Relaxed structures from a DFT study of Sc in place of Al at the 180° domain wall on (21-30) in wurtzite AlN

They can include metastable forms and reference structures, such as a clean host or a free molecule. Learned potentials proposed many of the starting structures, and made any amorphous part.

The defect with the wall at one place (Al107N108Sc), relaxed in r2SCAN+rVV10:
216
Lattice="10.0516 0 0 0 8.0474 0 -0.0002 2.8696 26.946" pbc="T T T"
N 2.695 0.238 0.372
Al 4.596 0.248 0.376
N 7.72 0.238 0.371
Al 9.621 0.248 0.375
N 0.18 1.939 0.702
Al 2.083 1.928 0.706
N 5.206 1.94 0.704
Al 7.108 1.928 0.706
N 2.689 5.419 1.374
Al 4.598 5.42 1.381
N 7.714 5.419 1.373
Al 9.623 5.42 1.379
N 0.194 7.131 1.67
Al 2.069 7.126 1.664
N 5.22 7.132 1.673
Al 7.095 7.126 1.664
N 2.703 2.539 2.338
Al 4.583 2.536 2.334
N 7.728 2.539 2.338
Al 9.609 2.536 2.331
N 0.191 4.252 2.665
Al 2.072 4.258 2.663
N 5.216 4.253 2.67
Al 7.098 4.258 2.663
N 2.696 7.709 3.327
Al 4.585 7.71 3.333
N 7.722 7.709 3.327
Al 9.611 7.71 3.33
N 0.184 1.384 3.657
Al 2.074 1.383 3.662
N 5.21 1.385 3.662
Al 7.1 1.383 3.662
N 2.697 4.831 4.324
Al 4.585 4.831 4.328
N 7.722 4.831 4.324
Al 9.611 4.831 4.321
N 0.183 6.555 4.649
Al 2.076 6.556 4.652
N 5.209 6.556 4.654
Al 7.101 6.556 4.652
N 2.697 1.958 5.32
Al 4.587 1.957 5.321
N 7.722 1.958 5.32
Al 9.613 1.956 5.314
N 0.184 3.68 5.636
Al 2.074 3.682 5.647
Al 7.098 3.681 5.648
N 5.209 3.681 5.65
N 2.696 7.131 6.312
Al 4.586 7.13 6.314
N 7.721 7.13 6.313
Al 9.612 7.13 6.308
N 0.184 0.805 6.636
Al 2.074 0.807 6.645
N 5.208 0.807 6.647
Al 7.099 0.806 6.645
N 2.697 4.257 7.304
Al 4.586 4.256 7.307
N 7.719 4.257 7.305
Al 9.609 4.257 7.287
N 0.183 5.975 7.629
Al 2.074 5.979 7.637
N 5.207 5.98 7.64
Al 7.097 5.98 7.639
N 2.694 1.382 8.306
Al 4.585 1.382 8.306
N 7.722 1.38 8.304
Al 9.614 1.379 8.293
N 0.181 3.109 8.599
Al 2.07 3.108 8.628
N 5.21 3.106 8.633
Al 7.099 3.105 8.63
Al 9.609 6.544 9.286
N 2.695 6.554 9.296
Al 4.585 6.554 9.299
N 7.719 6.551 9.299
N 0.181 8.259 9.606
Al 2.071 8.276 9.629
N 5.209 8.278 9.632
Al 7.098 8.277 9.628
N 2.702 3.693 10.281
Al 4.582 3.688 10.286
N 7.717 3.678 10.294
Al 9.612 3.683 10.252
N 0.176 5.406 10.628
Al 2.071 5.408 10.627
N 5.211 5.408 10.629
Al 7.1 5.405 10.63
N 2.701 8.841 11.291
Al 4.583 8.845 11.293
Al 9.611 8.843 11.256
N 7.715 8.857 11.291
N 0.235 2.494 11.483
Al 2.098 2.526 11.593
N 5.171 2.532 11.616
Al 7.055 2.528 11.607
N 2.699 5.989 12.28
Al 4.582 5.99 12.283
N 7.718 5.975 12.295
Al 9.613 6.017 12.284
N 0.172 7.738 12.62
Al 2.065 7.707 12.622
N 5.212 7.708 12.629
Al 7.099 7.704 12.621
N 2.663 3.11 13.287
Al 4.57 3.106 13.293
N 7.578 3.103 13.285
Sc 9.629 3.104 13.294
N 5.176 4.839 13.623
Al 7.053 4.839 13.628
Al 2.098 4.86 13.634
N 0.241 4.972 13.649
N 2.704 8.259 14.289
Al 4.573 8.271 14.298
N 7.724 8.277 14.289
Al 9.604 8.254 14.318
Al 2.115 1.928 14.615
N 5.147 1.942 14.606
Al 7.053 1.927 14.588
N 0.228 1.853 14.698
N 2.701 5.43 15.279
Al 4.594 5.443 15.27
N 7.712 5.413 15.259
Al 9.619 5.449 15.286
N 0.169 7.123 15.634
Al 2.07 7.115 15.602
N 5.213 7.13 15.599
Al 7.111 7.111 15.595
N 7.188 2.522 16.338
Al 0.31 2.532 16.393
N 2.212 2.543 16.364
Al 5.284 2.544 16.356
Al 2.803 4.237 16.688
N 4.704 4.245 16.679
Al 7.809 4.212 16.671
N 9.717 4.224 16.675
N 7.217 7.711 17.346
Al 0.277 7.725 17.372
N 2.186 7.72 17.352
Al 5.307 7.716 17.355
Al 7.829 9.423 17.639
Al 2.814 9.423 17.655
N 4.685 9.425 17.658
N 9.704 9.431 17.678
Al 0.289 4.834 18.308
N 2.17 4.84 18.317
Al 5.322 4.835 18.31
N 7.202 4.832 18.309
Al 2.803 6.559 18.642
N 4.686 6.551 18.647
Al 7.83 6.553 18.639
N 9.711 6.548 18.653
Al 0.289 10.009 19.329
N 2.179 10.008 19.314
Al 5.317 10.008 19.315
N 7.205 10.005 19.305
Al 2.8 3.684 19.641
N 4.691 3.684 19.637
Al 7.827 3.68 19.638
N 9.717 3.685 19.641
Al 0.289 7.127 20.311
N 2.178 7.13 20.306
Al 5.314 7.129 20.306
N 7.203 7.127 20.301
Al 2.8 8.854 20.636
N 4.691 8.853 20.634
Al 7.824 8.852 20.631
N 9.716 8.85 20.641
Al 0.287 4.256 21.299
N 2.177 4.258 21.298
Al 5.312 4.255 21.296
N 7.203 4.256 21.294
Al 2.8 5.98 21.629
N 4.69 5.978 21.628
Al 7.825 5.979 21.627
N 9.715 5.978 21.632
Al 0.285 9.427 22.299
N 2.178 9.429 22.296
Al 5.311 9.427 22.295
N 7.203 9.428 22.293
Al 2.801 3.106 22.619
N 4.69 3.106 22.62
Al 7.827 3.105 22.617
N 9.716 3.106 22.621
Al 0.287 6.553 23.287
N 2.177 6.552 23.288
Al 5.312 6.553 23.285
N 7.203 6.551 23.286
Al 2.801 8.274 23.616
N 4.691 8.275 23.619
Al 7.827 8.273 23.613
N 9.716 8.274 23.622
Al 0.289 3.678 24.283
N 2.17 3.684 24.277
Al 5.315 3.678 24.282
N 7.196 3.683 24.275
Al 2.804 5.4 24.614
N 4.684 5.397 24.608
Al 7.829 5.399 24.613
N 9.709 5.396 24.609
Al 0.292 8.857 25.284
N 2.167 8.852 25.275
Al 5.318 8.857 25.283
N 7.193 8.852 25.274
Al 2.789 10.564 25.565
N 4.698 10.565 25.572
Al 7.814 10.564 25.564
N 9.723 10.565 25.572
Al 0.279 6.008 26.241
N 2.181 5.997 26.244
Al 5.304 6.008 26.241
N 7.206 5.996 26.243
Al 2.792 7.688 26.571
N 4.693 7.698 26.575
Al 7.816 7.688 26.57
N 9.717 7.698 26.574

The defect with the wall at one place (Al107N108Sc), relaxed in r2SCAN+rVV10:
216
Lattice="10.0516 0 0 0 8.0474 0 -0.0002 2.8696 26.946" pbc="T T T"
N 2.694 0.238 0.372
Al 4.595 0.248 0.376
N 7.719 0.238 0.372
Al 9.621 0.249 0.375
N 0.18 1.939 0.702
Al 2.082 1.929 0.705
N 5.205 1.94 0.703
Al 7.107 1.929 0.705
N 2.689 5.419 1.374
Al 4.598 5.42 1.381
N 7.714 5.419 1.374
Al 9.623 5.421 1.379
N 0.194 7.132 1.671
Al 2.069 7.127 1.664
N 5.219 7.132 1.672
Al 7.094 7.127 1.664
N 2.703 2.54 2.338
Al 4.583 2.537 2.333
N 7.728 2.54 2.338
Al 9.609 2.537 2.33
N 0.191 4.253 2.665
Al 2.072 4.259 2.663
N 5.216 4.253 2.67
Al 7.097 4.259 2.663
N 2.697 7.709 3.327
Al 4.586 7.711 3.333
N 7.722 7.709 3.328
Al 9.611 7.711 3.33
N 0.184 1.385 3.657
Al 2.075 1.384 3.662
N 5.21 1.386 3.661
Al 7.1 1.384 3.662
N 2.698 4.832 4.324
Al 4.586 4.831 4.328
N 7.723 4.832 4.325
Al 9.611 4.832 4.321
N 0.184 6.555 4.649
Al 2.076 6.557 4.652
N 5.21 6.556 4.654
Al 7.102 6.557 4.653
N 2.698 1.959 5.319
Al 4.587 1.958 5.32
N 7.723 1.959 5.319
Al 9.613 1.957 5.314
N 0.185 3.681 5.637
Al 2.075 3.683 5.647
Al 7.099 3.682 5.649
N 5.21 3.681 5.65
N 2.697 7.131 6.312
Al 4.587 7.131 6.314
N 7.722 7.131 6.314
Al 9.613 7.131 6.309
N 0.185 0.806 6.636
Al 2.075 0.808 6.644
N 5.21 0.808 6.646
Al 7.1 0.808 6.644
N 2.699 4.257 7.304
Al 4.588 4.257 7.308
N 7.721 4.258 7.306
Al 9.61 4.258 7.287
N 0.184 5.976 7.63
Al 2.075 5.979 7.637
N 5.209 5.981 7.641
Al 7.099 5.981 7.639
N 2.696 1.384 8.304
Al 4.587 1.383 8.305
N 7.724 1.383 8.303
Al 9.615 1.381 8.293
N 0.183 3.111 8.601
Al 2.072 3.11 8.629
N 5.212 3.107 8.634
Al 7.101 3.107 8.633
Al 9.611 6.545 9.287
N 2.697 6.554 9.296
Al 4.588 6.555 9.3
N 7.722 6.553 9.3
N 0.183 8.26 9.604
Al 2.073 8.276 9.627
N 5.212 8.278 9.629
Al 7.1 8.278 9.627
N 2.704 3.694 10.282
Al 4.585 3.69 10.287
N 7.719 3.68 10.297
Al 9.614 3.686 10.253
N 0.178 5.409 10.631
Al 2.074 5.409 10.628
N 5.213 5.409 10.632
Al 7.103 5.407 10.632
N 2.705 8.842 11.286
Al 4.586 8.845 11.289
Al 9.613 8.845 11.252
N 7.719 8.86 11.288
N 0.239 2.494 11.482
Al 2.104 2.525 11.595
N 5.174 2.53 11.616
Al 7.06 2.529 11.612
N 2.701 5.991 12.283
Al 4.586 5.99 12.288
N 7.72 5.982 12.299
Al 9.616 6.018 12.29
N 0.177 7.745 12.619
Al 2.07 7.713 12.62
N 5.216 7.711 12.624
Al 7.103 7.713 12.622
N 2.659 3.101 13.291
Al 4.579 3.104 13.29
N 7.58 3.102 13.29
Sc 9.638 3.097 13.291
N 5.171 4.841 13.628
Al 7.057 4.841 13.623
Al 2.102 4.857 13.629
N 0.235 4.969 13.654
Al 9.614 8.25 14.318
N 2.707 8.263 14.286
Al 4.582 8.265 14.291
N 7.728 8.284 14.288
N 5.18 1.943 14.628
Al 7.058 1.943 14.637
N 0.248 1.858 14.745
Al 2.101 1.932 14.654
N 2.711 5.408 15.305
Al 4.579 5.413 15.306
N 7.728 5.399 15.282
Al 9.605 5.423 15.32
N 0.166 7.114 15.626
Al 2.074 7.117 15.591
N 5.207 7.119 15.589
Al 7.113 7.115 15.583
N 7.717 2.538 16.261
Al 9.626 2.54 16.304
N 2.707 2.557 16.277
Al 4.597 2.562 16.269
N 0.175 4.243 16.599
Al 2.08 4.241 16.593
Al 7.113 4.236 16.588
N 5.215 4.252 16.592
N 2.18 7.715 17.343
Al 5.304 7.715 17.342
N 7.205 7.702 17.338
Al 0.278 7.726 17.362
Al 2.796 9.401 17.682
N 4.7 9.408 17.676
Al 7.805 9.393 17.684
N 9.702 9.403 17.714
N 2.181 4.843 18.343
Al 5.305 4.841 18.347
N 7.215 4.838 18.34
Al 0.274 4.842 18.354
Al 7.831 6.547 18.635
Al 2.803 6.551 18.633
N 4.679 6.552 18.639
N 9.706 6.552 18.65
Al 0.289 10.007 19.324
N 2.171 10.01 19.314
Al 5.313 10.006 19.308
N 7.191 10.009 19.316
Al 2.8 3.684 19.634
N 4.682 3.677 19.637
Al 7.826 3.68 19.635
N 9.708 3.677 19.646
Al 0.286 7.133 20.309
N 2.176 7.132 20.299
Al 5.312 7.133 20.301
N 7.201 7.131 20.298
Al 2.797 8.854 20.638
N 4.687 8.854 20.635
Al 7.823 8.853 20.638
N 9.713 8.853 20.647
Al 0.286 4.254 21.303
N 2.175 4.255 21.297
Al 5.311 4.253 21.297
N 7.2 4.254 21.296
Al 2.796 5.979 21.623
N 4.688 5.978 21.622
Al 7.821 5.979 21.623
N 9.713 5.977 21.628
Al 0.283 9.427 22.302
N 2.175 9.429 22.297
Al 5.308 9.427 22.295
N 7.2 9.428 22.296
Al 2.799 3.107 22.619
N 4.687 3.105 22.62
Al 7.824 3.106 22.619
N 9.713 3.105 22.624
Al 0.284 6.553 23.285
N 2.175 6.551 23.284
Al 5.31 6.552 23.282
N 7.201 6.551 23.283
Al 2.8 8.273 23.615
N 4.688 8.274 23.619
Al 7.825 8.272 23.615
N 9.714 8.273 23.623
Al 0.287 3.678 24.285
N 2.169 3.684 24.277
Al 5.313 3.678 24.282
N 7.194 3.684 24.277
Al 2.802 5.4 24.612
N 4.682 5.397 24.607
Al 7.827 5.4 24.612
N 9.708 5.397 24.608
Al 0.291 8.857 25.284
N 2.166 8.852 25.275
Al 5.316 8.857 25.282
N 7.191 8.852 25.274
Al 2.788 10.564 25.565
N 4.697 10.565 25.572
Al 7.813 10.564 25.565
N 9.722 10.565 25.573
Al 0.277 6.008 26.24
N 2.18 5.997 26.242
Al 5.303 6.008 26.239
N 7.205 5.997 26.242
Al 2.791 7.688 26.571
N 4.692 7.698 26.575
Al 7.815 7.688 26.57
N 9.716 7.698 26.575
